Relaxed structures from a DFT study of interstitial H near the interface of SiO2 on Si(001) under 1.5% biaxial tension

They can include metastable forms and reference structures, such as a clean host or a free molecule. Learned potentials proposed many of the starting structures, and made any amorphous part.

A periodic cell (H7O69Si133, net moment 1 μB), relaxed in HSE06:
209
Lattice="11.0519 0 0 0 11.0519 0 0.5807 0.1501 29.684" pbc="T T T"
O 2.861 8.31 0.2
O 8.443 2.745 0.301
Si 1.703 7.208 0.64
Si 1.319 1.276 0.729
Si 4.468 4.179 0.665
Si 9.306 9.25 0.749
Si 3.982 9.443 0.663
Si 7.356 1.601 0.798
Si 7.595 7.504 0.797
Si 9.564 3.816 0.881
Si 2.884 5.506 1.87
Si 5.675 8.331 1.943
Si 2.859 0.01 1.994
Si 8.448 5.6 1.984
Si 0.099 8.326 1.974
Si 5.757 2.812 2.066
Si 8.428 11.01 2.086
Si 0.057 2.639 2.171
Si 4.288 1.398 3.316
Si 1.517 4.14 3.302
Si 4.302 6.873 3.262
Si 7.08 4.228 3.394
Si 9.866 6.888 3.365
Si 1.472 9.697 3.353
Si 6.955 9.712 3.388
Si 9.781 1.28 3.501
Si 2.9 8.273 4.616
Si 5.622 0.038 4.728
Si 2.9 2.776 4.661
Si 8.421 2.776 4.722
Si 0.172 5.508 4.701
Si 5.644 5.551 4.703
Si 8.407 8.289 4.655
Si 0.141 11.008 4.791
Si 1.524 1.394 6.041
Si 9.829 4.135 6.044
Si 4.271 4.154 6.028
Si 1.545 6.907 6.018
Si 7.038 6.927 6.033
Si 4.244 9.663 6.014
Si 7.022 1.412 6.056
Si 9.773 9.636 6.063
Si 5.647 2.787 7.381
Si 11.193 2.756 7.395
Si 2.904 5.534 7.384
Si 8.426 5.522 7.355
Si 5.645 8.308 7.368
Si 11.184 8.262 7.364
Si 2.883 11.048 7.369
Si 8.407 11.06 7.383
Si 4.263 1.393 8.692
Si 9.796 1.38 8.739
Si 1.525 4.14 8.722
Si 7.047 4.156 8.716
Si 4.282 6.922 8.733
Si 9.811 6.885 8.703
Si 1.493 9.665 8.704
Si 7.012 9.692 8.723
Si 11.186 5.507 10.049
Si 8.41 8.272 10.01
Si 5.624 11.094 10.047
Si 2.913 2.763 10.059
Si 8.409 2.772 10.079
Si 5.679 5.535 10.061
Si 2.878 8.308 10.062
Si 11.18 11.035 10.064
Si 1.537 1.368 11.387
Si 6.977 1.417 11.415
Si 4.307 4.148 11.403
Si 9.812 4.15 11.415
Si 1.517 6.878 11.386
Si 7.059 6.916 11.404
Si 9.768 9.634 11.361
Si 4.242 9.732 11.394
Si 11.218 2.746 12.698
Si 2.946 5.532 12.731
Si 11.126 8.214 12.689
Si 5.648 8.343 12.661
Si 8.337 11.004 12.652
Si 5.642 2.814 12.837
Si 8.438 5.535 12.776
Si 2.884 11.085 12.811
Si 9.744 1.331 13.887
Si 1.575 4.119 14.043
Si 4.327 6.994 14.031
Si 1.445 9.579 13.983
Si 6.978 9.668 14.072
Si 4.259 1.437 14.222
Si 7.064 4.218 14.181
Si 9.803 6.893 14.164
Si 11.023 10.914 15.206
Si 8.51 2.71 15.332
Si 11.265 5.46 15.398
Si 2.847 8.282 15.352
Si 8.359 8.313 15.443
Si 5.818 5.838 15.466
Si 5.666 11.065 15.487
Si 3.068 3.031 15.57
O 1.026 0.875 15.944
Si 10.262 3.69 16.57
Si 7.383 1.168 16.71
Si 4.246 4.706 16.672
Si 1.798 6.641 16.704
Si 4.087 9.748 16.681
Si 9.5 9.901 16.685
Si 0.815 2.043 17.043
O 2.329 2.639 17.031
Si 7.003 7.225 17.037
O 3.031 5.684 17.228
O 8.459 11.073 17.212
H 3.189 10.671 17.43
O 5.081 4.059 17.915
H 9.848 4.084 17.932
O 6.856 2.062 17.974
O 1.019 7.283 17.985
O 10.113 9.105 17.983
Si 5.484 8.651 18.157
O 11.37 1.292 18.384
Si 6.396 3.467 18.637
O 7.629 4.536 18.652
O 9.647 6.56 18.732
Si 10.723 7.788 18.716
Si 8.078 6.098 18.902
O 6.088 9.949 18.985
O 4.91 7.627 19.314
Si 11.114 1.25 19.971
O 5.93 3.158 20.137
O 11.153 8.269 20.2
O 9.521 1.195 20.325
O 4.822 0.786 20.521
O 0.741 2.586 20.548
O 7.818 6.349 20.499
Si 5.781 10.543 20.466
O 0.698 10.911 20.532
O 3.349 2.917 20.791
Si 4.693 7.79 20.916
Si 4.833 2.339 20.987
O 1.746 4.985 21.145
O 7.198 11.014 21.063
O 3.174 7.335 21.239
Si 11.081 9.571 21.159
O 5.016 9.348 21.273
Si 8.739 0.243 21.393
Si 1.897 3.363 21.36
O 9.513 9.876 21.437
O 5.675 6.854 21.79
Si 2.439 6.14 22.05
Si 7.135 6.184 21.964
O 7.033 4.629 22.43
O 5.34 2.526 22.514
O 0.779 9.252 22.546
O 8.822 0.959 22.827
O 1.664 2.909 22.886
O 3.579 5.345 22.877
O 1.397 6.774 23.103
O 7.924 6.987 23.131
H 6.728 9.237 23.055
Si 6.292 3.522 23.366
H 2.087 3.381 23.607
Si 0.709 8.114 23.688
O 10.237 7.779 24.035
O 7.314 2.591 24.206
Si 8.22 1.248 24.285
O 5.381 4.339 24.427
Si 4.017 5.191 24.41
Si 8.775 7.307 24.472
O 7.356 10.997 24.764
O 1.44 8.635 25.017
O 2.792 4.35 25.075
O 4.225 6.647 25.061
O 9.491 1.537 25.244
O 8.896 5.922 25.318
O 8.142 8.512 25.379
O 5.62 8.91 25.512
H 2.918 10.63 25.514
Si 7.051 9.684 25.686
O 0.827 2.754 25.905
Si 2.242 9.486 26.136
Si 4.702 7.732 26.166
Si 10.38 2.282 26.363
Si 2.105 3.638 26.356
O 9.587 3.663 26.734
Si 9.163 5.239 26.761
O 3.378 8.471 26.755
O 3.241 2.706 27.024
O 5.477 4.164 27.154
O 1.199 10.065 27.245
O 7.038 10.315 27.191
O 5.55 6.862 27.259
O 1.675 4.816 27.36
O 10.608 1.16 27.527
O 5.453 1.451 27.493
O 10.379 6.075 27.464
O 7.776 5.384 27.58
Si 4.688 2.859 27.728
Si 6.185 5.473 27.825
Si 6.253 0.233 28.227
Si 11.277 10.901 28.24
Si 0.623 5.578 28.312
O 10.163 9.888 28.863
O 1.442 6.778 29.024
H 7.89 7.402 29.05
O 5.202 10.353 29.04
O 7.325 0.954 29.193
O 4.491 3.187 29.303
H 2.479 2.351 29.437
O 11.107 4.504 29.365
O 5.907 5.396 29.425
O 1.039 0.334 29.545

A periodic cell (H7O69Si133, charge -1), relaxed in HSE06:
209
Lattice="11.0519 0 0 0 11.0519 0 0.5807 0.1501 29.684" pbc="T T T"
O 2.864 8.299 0.234
O 8.434 2.734 0.286
Si 1.294 1.272 0.689
Si 7.341 1.576 0.744
Si 1.698 7.213 0.665
Si 9.297 9.257 0.732
Si 4.01 9.419 0.657
Si 9.566 3.812 0.826
Si 4.499 4.15 0.773
Si 7.59 7.505 0.795
Si 2.898 5.519 1.895
Si 8.452 5.59 1.955
Si 0.092 8.338 1.978
Si 5.68 8.32 1.964
Si 2.854 11.054 1.952
Si 0.059 2.65 2.142
Si 5.775 2.752 2.109
Si 8.42 11.011 2.067
Si 4.276 1.365 3.321
Si 1.519 4.139 3.295
Si 4.308 6.876 3.285
Si 9.861 6.881 3.35
Si 1.478 9.705 3.341
Si 7.097 4.215 3.386
Si 6.96 9.712 3.387
Si 9.782 1.288 3.474
Si 2.902 8.281 4.619
Si 8.411 8.285 4.647
Si 2.901 2.768 4.653
Si 8.435 2.775 4.718
Si 0.173 5.508 4.692
Si 5.657 5.539 4.699
Si 5.619 11.074 4.734
Si 0.143 11.017 4.772
Si 1.525 1.393 6.034
Si 7.025 1.41 6.044
Si 4.277 4.146 6.019
Si 9.838 4.134 6.042
Si 1.547 6.907 6.01
Si 7.044 6.923 6.028
Si 9.781 9.636 6.047
Si 4.247 9.656 6.023
Si 8.433 5.522 7.349
Si 0.149 2.756 7.392
Si 5.653 2.783 7.374
Si 2.911 5.532 7.372
Si 5.651 8.3 7.368
Si 11.189 8.265 7.354
Si 2.886 11.05 7.365
Si 8.413 11.057 7.37
Si 4.269 1.393 8.686
Si 9.801 1.377 8.729
Si 1.534 4.14 8.716
Si 7.053 4.155 8.707
Si 4.288 6.916 8.727
Si 9.817 6.887 8.696
Si 1.498 9.665 8.697
Si 7.021 9.69 8.714
Si 11.194 5.509 10.039
Si 8.418 8.273 10.005
Si 5.631 11.093 10.038
Si 2.923 2.765 10.054
Si 8.417 2.772 10.067
Si 5.686 5.533 10.055
Si 2.884 8.308 10.051
Si 11.186 11.035 10.057
Si 1.545 1.368 11.378
Si 6.987 1.419 11.401
Si 4.317 4.149 11.399
Si 9.819 4.151 11.404
Si 1.524 6.88 11.376
Si 7.066 6.915 11.397
Si 9.777 9.634 11.357
Si 4.25 9.731 11.383
Si 8.345 11.008 12.641
Si 11.226 2.749 12.688
Si 2.953 5.538 12.72
Si 11.136 8.213 12.684
Si 5.654 8.342 12.652
Si 5.659 2.816 12.827
Si 8.447 5.535 12.769
Si 2.894 11.084 12.799
Si 9.751 1.336 13.876
Si 1.582 4.126 14.029
Si 4.332 6.996 14.026
Si 1.458 9.577 13.975
Si 6.987 9.669 14.056
Si 4.277 1.436 14.201
Si 7.077 4.222 14.178
Si 9.811 6.891 14.159
Si 11.039 10.921 15.188
Si 8.526 2.714 15.33
Si 11.276 5.461 15.397
Si 2.861 8.287 15.353
Si 8.368 8.318 15.429
Si 3.095 3.043 15.534
Si 5.83 5.848 15.458
Si 5.677 11.064 15.47
O 1.053 0.891 15.898
Si 10.289 3.68 16.571
Si 7.391 1.164 16.694
Si 4.26 4.711 16.66
Si 1.807 6.647 16.706
Si 4.105 9.756 16.68
Si 9.517 9.905 16.667
Si 0.86 2.041 17.02
O 2.37 2.644 16.994
Si 7.004 7.239 17.024
O 3.039 5.682 17.214
O 8.471 11.072 17.187
H 3.199 10.69 17.404
O 5.081 4.046 17.898
H 9.885 4.068 17.937
O 6.846 2.047 17.951
O 1.031 7.286 17.988
O 10.13 9.104 17.955
Si 5.492 8.666 18.175
O 0.418 1.274 18.36
Si 6.401 3.455 18.619
O 7.639 4.518 18.573
O 9.653 6.558 18.686
Si 10.726 7.791 18.712
Si 8.086 6.079 18.854
O 6.11 9.955 18.995
O 4.893 7.647 19.313
Si 11.17 1.241 19.945
O 5.954 3.151 20.121
O 9.564 1.166 20.198
O 11.126 8.283 20.193
O 7.8 6.31 20.431
O 4.861 0.781 20.534
O 0.782 2.581 20.536
Si 5.827 10.541 20.495
O 0.746 10.903 20.517
O 3.385 2.912 20.782
Si 4.708 7.792 20.93
Si 4.868 2.335 21.001
O 7.25 11.019 21.057
O 1.793 4.975 21.186
Si 11.103 9.584 21.171
O 3.189 7.34 21.259
O 5.073 9.338 21.293
Si 8.789 0.309 21.36
Si 1.936 3.348 21.373
O 9.555 9.938 21.472
O 5.692 6.829 21.756
Si 7.152 6.156 21.92
Si 2.468 6.145 22.094
O 7.035 4.611 22.392
O 5.368 2.53 22.52
O 0.82 9.237 22.531
O 8.906 1.189 22.679
O 1.716 2.862 22.886
O 3.625 5.386 22.923
O 8.004 6.957 23.01
O 1.402 6.774 23.121
Si 6.335 3.517 23.38
H 2.125 3.316 23.63
Si 0.703 8.119 23.698
O 10.231 7.804 24.022
Si 8.421 1.35 24.221
O 7.376 2.615 24.2
O 5.426 4.335 24.444
Si 8.728 7.372 24.407
H 5.876 10.2 24.363
Si 4.05 5.169 24.456
O 7.921 11.046 24.82
O 9.737 1.848 25.023
O 1.432 8.656 25.017
O 2.827 4.276 25.055
O 7.974 8.563 25.135
O 4.181 6.552 25.229
O 8.875 5.999 25.304
Si 6.849 9.798 25.412
H 3.007 10.536 25.634
O 0.863 2.842 26.024
O 5.663 8.64 25.959
Si 2.221 9.433 26.197
Si 10.395 2.396 26.356
Si 2.128 3.736 26.402
Si 4.603 7.6 26.412
Si 9.126 5.328 26.748
O 9.568 3.752 26.778
O 3.213 8.337 26.892
O 6.924 10.486 26.97
O 3.209 2.826 27.155
O 1.134 10.093 27.23
O 5.593 4.041 27.282
O 1.687 4.991 27.308
O 10.514 1.189 27.469
O 10.339 6.156 27.487
O 5.27 1.4 27.627
O 7.743 5.502 27.572
O 5.238 6.647 27.589
Si 4.654 2.853 27.851
Si 6.184 5.401 27.955
Si 6.227 0.201 28.157
Si 11.199 10.942 28.191
Si 0.594 5.638 28.294
O 10.111 9.916 28.855
O 5.29 10.248 29.046
O 7.304 0.942 29.147
O 1.381 6.806 29.091
H 7.857 7.423 29.053
O 11.108 4.493 29.305
H 2.461 2.341 29.404
O 4.433 3.216 29.419
O 0.955 0.382 29.512
O 6.088 5.253 29.58

A periodic cell (H12O138Si266), relaxed in HSE06:
416
Lattice="11.0519 11.0519 0 -11.0519 11.0519 0 0.5807 0.1501 29.684" pbc="T T T"
O -8.19 8.311 0.186
O 2.862 8.311 0.186
O -2.602 2.741 0.29
O -2.602 13.792 0.29
Si 1.703 7.209 0.627
Si 1.703 18.261 0.627
Si -1.744 9.248 0.74
Si -7.065 9.442 0.65
Si 3.987 9.442 0.65
Si -9.728 12.323 0.721
Si 1.323 12.323 0.721
Si -6.581 15.235 0.657
Si 4.471 15.235 0.657
Si -1.744 20.3 0.74
Si -3.455 7.497 0.789
Si -3.691 12.649 0.784
Si 7.361 12.649 0.784
Si -3.455 18.549 0.789
Si -1.482 3.813 0.871
Si -1.482 14.865 0.871
Si 2.886 5.509 1.863
Si -5.374 8.328 1.935
Si 5.678 8.328 1.935
Si 2.886 16.561 1.863
Si -2.601 5.595 1.979
Si 0.1 8.327 1.968
Si -8.185 11.061 1.986
Si 2.867 11.061 1.986
Si -2.601 16.646 1.979
Si 0.1 19.379 1.968
Si -2.619 11.008 2.078
Si 8.433 11.008 2.078
Si -5.291 13.861 2.054
Si 5.761 13.861 2.054
Si 0.067 2.641 2.162
Si 0.067 13.693 2.162
Si 1.522 4.141 3.294
Si -6.747 6.872 3.255
Si 4.305 6.872 3.255
Si -9.576 9.698 3.343
Si 1.476 9.698 3.343
Si -6.757 12.45 3.307
Si 4.295 12.45 3.307
Si 1.522 15.193 3.294
Si -3.971 4.224 3.385
Si -1.182 6.885 3.357
Si -4.093 9.711 3.378
Si 6.959 9.711 3.378
Si -3.971 15.276 3.385
Si -1.182 17.937 3.357
Si -1.264 12.334 3.489
Si 9.788 12.334 3.489
Si -8.148 8.273 4.612
Si 2.904 8.273 4.612
Si -2.626 2.774 4.715
Si 0.177 5.507 4.696
Si -5.404 5.55 4.697
Si -2.64 8.288 4.65
Si -5.425 11.09 4.722
Si 5.627 11.09 4.722
Si -8.147 13.827 4.655
Si -2.626 13.826 4.715
Si 2.905 13.827 4.655
Si -5.404 16.602 4.697
Si 0.177 16.559 4.696
Si -2.64 19.34 4.65
Si 0.145 11.008 4.783
Si 0.145 22.06 4.783
Si -1.218 4.133 6.037
Si -4.01 6.925 6.027
Si 1.55 6.906 6.012
Si -6.802 9.664 6.007
Si 4.25 9.664 6.007
Si -9.523 12.445 6.034
Si 1.528 12.445 6.034
Si -4.025 12.462 6.05
Si 7.027 12.462 6.05
Si -6.776 15.205 6.022
Si -1.218 15.185 6.037
Si 4.276 15.205 6.022
Si -4.01 17.977 6.027
Si 1.55 17.958 6.012
Si -1.273 9.635 6.057
Si -1.273 20.687 6.057
Si 0.146 2.755 7.392
Si -2.621 5.521 7.351
Si 2.91 5.533 7.382
Si -5.402 8.308 7.366
Si 0.138 8.261 7.361
Si 5.65 8.308 7.366
Si -8.164 11.048 7.365
Si 2.888 11.048 7.365
Si -2.639 11.059 7.381
Si 8.413 11.059 7.381
Si -5.399 13.837 7.378
Si 0.146 13.807 7.392
Si 5.653 13.837 7.378
Si -2.621 16.573 7.351
Si 2.91 16.585 7.382
Si 0.138 19.313 7.361
Si 1.53 4.139 8.72
Si -1.236 6.884 8.7
Si 4.288 6.921 8.73
Si -4.034 9.691 8.72
Si 1.499 9.664 8.7
Si 7.018 9.691 8.72
Si -6.783 12.444 8.688
Si -1.251 12.431 8.736
Si 4.269 12.444 8.688
Si 9.801 12.431 8.736
Si -3.999 15.206 8.712
Si 1.53 15.191 8.72
Si 7.053 15.206 8.712
Si -1.236 17.936 8.7
Si 4.288 17.973 8.73
Si 1.499 20.716 8.7
Si -2.636 8.271 10.012
Si 8.416 8.271 10.012
Si -5.423 11.094 10.048
Si 5.629 11.094 10.048
Si 0.14 5.507 10.05
Si 2.883 8.307 10.063
Si 0.135 11.034 10.063
Si -8.132 13.814 10.059
Si -2.638 13.824 10.079
Si 2.92 13.814 10.059
Si 8.414 13.824 10.079
Si -5.366 16.586 10.062
Si 0.14 16.559 10.05
Si 5.685 16.586 10.062
Si 2.883 19.359 10.063
Si 0.135 22.086 10.063
Si -1.235 4.15 11.415
Si 4.313 4.147 11.403
Si -3.986 6.914 11.404
Si 1.522 6.878 11.389
Si 7.066 6.914 11.404
Si -1.276 9.633 11.362
Si 9.776 9.633 11.362
Si -6.804 9.731 11.393
Si 4.248 9.732 11.393
Si -9.508 12.418 11.385
Si 1.544 12.418 11.385
Si -4.069 12.47 11.415
Si 6.982 12.47 11.415
Si -1.235 15.202 11.415
Si 4.313 15.199 11.403
Si 1.522 17.93 11.389
Si 0.172 2.743 12.698
Si 2.952 5.529 12.736
Si 0.081 8.214 12.696
Si -5.399 8.341 12.664
Si 5.653 8.341 12.664
Si -2.709 11.004 12.653
Si 8.343 11.004 12.653
Si 0.172 13.795 12.698
Si 2.952 16.581 12.736
Si 0.081 19.266 12.696
Si -2.609 5.534 12.78
Si -8.162 11.084 12.812
Si 2.89 11.084 12.812
Si -5.405 13.867 12.843
Si 5.647 13.867 12.843
Si -2.609 16.586 12.78
Si -1.3 12.381 13.887
Si 9.752 12.381 13.887
Si 1.58 4.113 14.046
Si 4.331 6.992 14.035
Si 1.457 9.579 13.988
Si 1.58 15.165 14.046
Si 4.331 18.044 14.035
Si 1.457 20.631 13.988
Si -4.068 9.669 14.072
Si 6.984 9.669 14.072
Si -1.243 6.891 14.168
Si -6.79 12.488 14.225
Si 4.262 12.488 14.225
Si -3.981 15.27 14.186
Si 7.071 15.27 14.186
Si -1.243 17.943 14.168
Si -0.017 10.918 15.21
Si 11.035 10.918 15.21
Si -2.531 13.759 15.335
Si 8.521 13.759 15.335
Si 0.223 5.457 15.403
Si -2.687 8.315 15.45
Si 2.858 8.284 15.363
Si 8.365 8.315 15.45
Si 0.223 16.508 15.403
Si 2.858 19.336 15.363
Si -5.228 5.841 15.475
Si 5.824 5.841 15.475
Si -5.379 11.065 15.49
Si 5.673 11.065 15.49
Si 3.073 3.03 15.578
Si 3.073 14.082 15.578
O 1.039 0.892 15.93
O 1.039 11.944 15.93
Si -0.783 3.69 16.577
Si -0.783 14.742 16.577
Si 4.253 4.709 16.681
Si 1.804 6.642 16.708
Si -6.954 9.753 16.692
Si 4.098 9.753 16.692
Si -1.544 9.905 16.692
Si 9.508 9.905 16.692
Si -3.663 12.221 16.71
Si 7.389 12.221 16.71
Si 4.253 15.761 16.681
Si 1.804 17.694 16.708
Si 0.824 2.043 17.046
O 2.338 2.641 17.043
Si -4.046 7.232 17.047
Si 7.005 7.232 17.047
Si 0.824 13.095 17.046
O 2.338 13.693 17.043
O 3.035 5.684 17.235
O -2.587 11.076 17.217
O 8.465 11.076 17.217
O 3.035 16.736 17.235
H -7.857 10.681 17.428
H 3.195 10.681 17.428
H -1.201 4.083 17.938
O -5.969 15.112 17.926
H -1.201 15.135 17.938
O 5.083 15.112 17.926
O 1.022 7.285 17.987
O -0.933 9.108 17.991
O -4.19 13.119 17.971
O 6.861 13.119 17.971
O 1.022 18.336 17.987
O -0.933 20.16 17.991
Si -5.563 8.659 18.177
Si 5.489 8.659 18.177
O 0.329 1.274 18.378
O 0.329 12.326 18.378
Si -4.651 14.518 18.643
Si 6.4 14.518 18.643
O -3.421 4.538 18.661
O -1.4 6.561 18.736
Si -0.324 7.789 18.722
O -3.421 15.59 18.661
O -1.4 17.613 18.736
Si -0.324 18.84 18.722
Si -2.97 6.1 18.909
Si -2.97 17.152 18.909
O -4.955 9.948 19.016
O 6.097 9.947 19.016
O -6.147 7.637 19.33
O 4.905 7.637 19.33
Si 0.074 1.239 19.966
Si 0.074 12.291 19.966
O -5.113 14.195 20.142
O 5.939 14.195 20.142
O 0.108 8.267 20.206
O 0.108 19.319 20.206
O -1.519 12.231 20.317
O 9.533 12.231 20.317
O 0.749 2.58 20.535
O -3.228 6.354 20.505
Si -5.251 10.528 20.505
Si 5.801 10.528 20.505
O -10.337 10.906 20.535
O 0.715 10.906 20.535
O 0.749 13.632 20.535
O -3.228 17.406 20.505
O -6.214 11.823 20.557
O 4.838 11.823 20.557
O -7.695 13.956 20.791
O 3.357 13.956 20.791
Si -6.353 7.785 20.935
Si 4.699 7.785 20.935
Si -6.21 13.383 20.998
Si 4.842 13.383 20.998
O 1.756 4.98 21.135
O -3.834 10.994 21.102
O 7.218 10.994 21.102
O 1.756 16.032 21.135
Si 0.049 9.567 21.168
Si 0.049 20.619 21.168
O 3.175 7.339 21.254
O -5.997 9.329 21.32
O 5.055 9.329 21.32
O 3.175 18.391 21.254
Si 1.903 3.357 21.351
Si -2.291 11.294 21.405
Si 8.761 11.294 21.405
Si 1.903 14.409 21.351
O -1.514 9.878 21.464
O 9.538 9.878 21.464
O -5.385 6.821 21.791
O 5.667 6.821 21.791
Si 2.442 6.132 22.049
Si -3.913 6.184 21.969
Si -3.913 17.236 21.969
Si 2.442 17.184 22.049
O -3.991 4.629 22.444
O -3.991 15.681 22.444
O 0.807 9.242 22.549
O -5.707 13.589 22.522
O 5.345 13.589 22.522
O 0.807 20.294 22.549
O -2.201 12.038 22.823
O 8.851 12.038 22.823
O 1.662 2.906 22.877
O 3.581 5.332 22.872
O 1.662 13.958 22.877
O 3.581 16.384 22.872
O 1.397 6.757 23.106
O -3.147 7.019 23.129
O 1.397 17.809 23.106
O -3.147 18.071 23.129
Si -4.749 14.579 23.373
Si 6.303 14.579 23.373
H 2.087 3.377 23.598
H 2.087 14.429 23.598
Si 0.715 8.102 23.688
Si 0.715 19.154 23.688
O -0.815 7.776 24.018
O -0.815 18.828 24.018
O -3.737 13.636 24.214
O 7.315 13.636 24.214
Si -2.831 12.292 24.276
Si 8.221 12.292 24.276
Si 4.018 5.185 24.405
O -5.66 15.401 24.429
O 5.392 15.401 24.429
Si 4.018 16.237 24.405
Si -2.277 7.314 24.463
Si -2.277 18.365 24.463
O -3.699 10.97 24.703
O 7.353 10.97 24.703
O 1.435 8.615 25.027
O 1.435 19.667 25.027
O 2.796 4.336 25.065
O 4.21 6.644 25.055
O 2.796 15.388 25.065
O 4.21 17.696 25.055
O -2.158 5.924 25.304
O -1.575 12.566 25.261
O 9.477 12.566 25.261
O -2.158 16.976 25.304
O -2.902 8.519 25.372
O 8.15 8.519 25.372
O -5.424 8.899 25.47
O 5.628 8.899 25.47
H -8.151 10.629 25.485
H 2.901 10.629 25.485
Si -4.003 9.684 25.661
Si 7.049 9.684 25.661
O 0.821 2.747 25.892
O 0.821 13.799 25.892
Si -6.347 7.734 26.146
Si 4.705 7.734 26.146
Si -8.81 9.486 26.127
Si 2.242 9.486 26.127
Si 2.099 3.632 26.344
Si 2.098 14.684 26.344
Si -0.675 2.276 26.361
Si -0.675 13.328 26.361
O -1.465 3.663 26.72
Si -1.892 5.238 26.747
O -7.659 8.487 26.743
O 3.393 8.487 26.743
O -1.465 14.715 26.72
Si -1.892 16.29 26.747
O -7.82 13.755 27.022
O 3.231 13.755 27.022
O -5.587 15.221 27.147
O 5.465 15.221 27.147
O -5.497 6.867 27.241
O 5.555 6.867 27.241
O 1.207 10.07 27.241
O -4.024 10.332 27.156
O 7.028 10.332 27.156
O 1.207 21.122 27.241
O 1.667 4.816 27.341
O 1.666 15.868 27.341
O -0.437 1.164 27.532
O -0.677 6.076 27.452
O -0.437 12.216 27.532
O -5.606 12.51 27.489
O 5.446 12.51 27.489
O -0.677 17.128 27.452
O -3.279 5.38 27.565
O -3.279 16.431 27.565
Si -6.374 13.916 27.723
Si 4.678 13.916 27.723
Si -4.87 16.528 27.811
Si 6.182 16.528 27.811
Si 0.229 10.899 28.238
Si 11.281 10.899 28.238
Si -4.801 11.29 28.211
Si 6.251 11.29 28.211
Si 0.621 5.58 28.298
Si 0.621 16.632 28.298
O -0.886 9.883 28.853
O 10.166 9.883 28.853
O 1.445 6.777 29.01
H -3.162 7.393 29.043
O -5.842 10.349 29.026
O 5.21 10.349 29.026
O 1.445 17.829 29.01
H -3.162 18.445 29.043
O -3.721 12.005 29.175
O 7.331 12.005 29.175
O -6.57 14.246 29.297
O 4.482 14.246 29.297
H 2.477 2.338 29.418
O 0.054 4.507 29.353
H 2.477 13.39 29.418
O 0.054 15.559 29.353
O -5.146 16.452 29.413
O 5.906 16.452 29.413
O -10.015 11.375 29.55
O 1.037 11.375 29.55
